Relaxed structures: Fm-3m NaCl(100) on Pm-3m TlCl(110)

4 cells of NaCl(100) on 3 of TlCl(110), with [001] along [1-10]; the film is strained by +2.6% and −3.3% in the plane and +0.5% along its normal. The learned potential PET-MAD placed the film on the substrate, for up to three pairs of terminations. DFT then relaxed up to 6 Å on each side of the interface, with the rest of the substrate held and the rest of the film rigid, and the same atoms of each slab alone.

The interface (49 Cl, 28 Na and 21 Tl atoms), relaxed in r2SCAN+rVV10:
98
Lattice="0 5.3686 0 -11.3886 0 0 0 0 50.4" pbc="T T F"
Cl -9.5 2.689 7.235
Cl -5.704 2.689 7.235
Cl -1.908 2.689 7.235
Tl -7.603 5.367 7.166
Tl -3.807 5.367 7.166
Tl -0.011 5.367 7.166
Cl -9.493 0 9.794
Cl -5.697 0 9.794
Cl -1.9 0 9.794
Tl -11.385 2.684 9.849
Tl -7.589 2.684 9.849
Tl -3.793 2.684 9.849
Tl -7.592 0 12.6
Tl -3.796 0 12.6
Tl 0 0 12.6
Cl -9.491 2.684 12.6
Cl -5.694 2.684 12.6
Cl -1.898 2.684 12.6
Cl -9.491 0 15.284
Cl -5.694 0 15.284
Cl -1.898 0 15.284
Tl -7.592 2.684 15.284
Tl -3.796 2.684 15.284
Tl 0 2.684 15.284
Tl -7.592 0 17.969
Tl -3.796 0 17.969
Tl 0 0 17.969
Cl -9.491 2.684 17.969
Cl -5.694 2.684 17.969
Cl -1.898 2.684 17.969
Cl -9.503 0.007 20.666
Cl -5.665 0.002 20.677
Tl -7.585 2.595 20.653
Tl -11.381 2.736 20.69
Tl -3.785 2.76 20.692
Cl -1.888 5.351 20.796
Tl -7.573 5.144 23.249
Cl -9.455 2.735 23.257
Cl -5.713 2.701 23.278
Tl -11.326 0.154 23.355
Tl -3.83 0.224 23.37
Cl -1.872 2.493 23.475
Na -1.738 1.778 26.348
Na -7.423 1.688 26.414
Cl -7.426 4.356 26.426
Cl -1.729 4.456 26.427
Cl -10.285 1.514 26.472
Cl -4.57 1.524 26.473
Na -10.265 4.189 26.522
Na -4.578 4.197 26.529
Na -10.289 1.596 29.236
Cl -7.426 1.64 29.229
Na -4.569 1.6 29.241
Cl -1.735 1.672 29.231
Na -7.427 4.326 29.24
Na -1.73 4.357 29.216
Cl -10.266 4.282 29.269
Cl -4.587 4.285 29.269
Cl -10.274 1.629 32.034
Na -7.427 1.629 32.034
Cl -4.58 1.629 32.034
Na -1.733 1.629 32.034
Na -10.274 4.313 32.034
Cl -7.427 4.313 32.034
Na -4.58 4.313 32.034
Cl -1.733 4.313 32.034
Na -10.274 1.629 34.823
Cl -7.427 1.629 34.823
Na -4.58 1.629 34.823
Cl -1.733 1.629 34.823
Cl -10.274 4.313 34.823
Na -7.427 4.313 34.823
Cl -4.58 4.313 34.823
Na -1.733 4.313 34.823
Cl -10.274 1.629 37.611
Na -7.427 1.629 37.611
Cl -4.58 1.629 37.611
Na -1.733 1.629 37.611
Na -10.274 4.313 37.611
Cl -7.427 4.313 37.611
Na -4.58 4.313 37.611
Cl -1.733 4.313 37.611
Na -10.26 1.635 40.418
Cl -7.426 1.631 40.385
Na -4.566 1.635 40.418
Cl -1.731 1.631 40.385
Cl -10.273 4.316 40.385
Na -7.413 4.319 40.418
Cl -4.578 4.316 40.385
Na -1.719 4.319 40.418
Na -7.421 1.631 43.131
Na -1.726 1.631 43.131
Na -10.268 4.316 43.131
Na -4.574 4.316 43.131
Cl -10.268 1.63 43.238
Cl -4.574 1.63 43.238
Cl -7.421 4.314 43.238
Cl -1.727 4.314 43.238

The strained slab of Fm-3m NaCl(100) alone (28 Cl and 28 Na atoms), relaxed in r2SCAN+rVV10:
56
Lattice="0 5.3686 0 -11.3886 0 0 0 0 30.24" pbc="T T F"
Cl -10.265 1.635 6.707
Cl -4.572 1.635 6.71
Cl -7.419 4.319 6.709
Cl -1.722 4.32 6.712
Na -7.416 1.635 6.819
Na -1.725 1.635 6.819
Na -10.261 4.321 6.821
Na -4.564 4.321 6.821
Na -10.276 1.635 9.514
Na -4.582 1.635 9.515
Na -7.422 4.32 9.518
Na -1.724 4.321 9.52
Cl -7.424 1.635 9.554
Cl -1.733 1.635 9.554
Cl -10.272 4.319 9.557
Cl -4.578 4.319 9.558
Cl -10.275 1.635 12.329
Na -7.428 1.635 12.329
Cl -4.58 1.635 12.329
Na -1.733 1.635 12.329
Na -10.275 4.319 12.329
Cl -7.428 4.319 12.329
Na -4.58 4.319 12.329
Cl -1.733 4.319 12.329
Na -10.275 1.635 15.117
Cl -7.428 1.635 15.117
Na -4.58 1.635 15.117
Cl -1.733 1.635 15.117
Cl -10.275 4.319 15.117
Na -7.428 4.319 15.117
Cl -4.58 4.319 15.117
Na -1.733 4.319 15.117
Cl -10.275 1.635 17.906
Na -7.428 1.635 17.906
Cl -4.58 1.635 17.906
Na -1.733 1.635 17.906
Na -10.275 4.319 17.906
Cl -7.428 4.319 17.906
Na -4.58 4.319 17.906
Cl -1.733 4.319 17.906
Na -10.261 1.641 20.712
Cl -7.426 1.637 20.68
Na -4.566 1.641 20.712
Cl -1.732 1.637 20.68
Cl -10.273 4.322 20.68
Na -7.413 4.325 20.712
Cl -4.579 4.322 20.68
Na -1.719 4.325 20.712
Na -7.421 1.637 23.425
Na -1.727 1.637 23.425
Na -10.268 4.322 23.425
Na -4.574 4.322 23.425
Cl -10.269 1.636 23.533
Cl -4.575 1.636 23.533
Cl -7.422 4.321 23.533
Cl -1.727 4.321 23.533
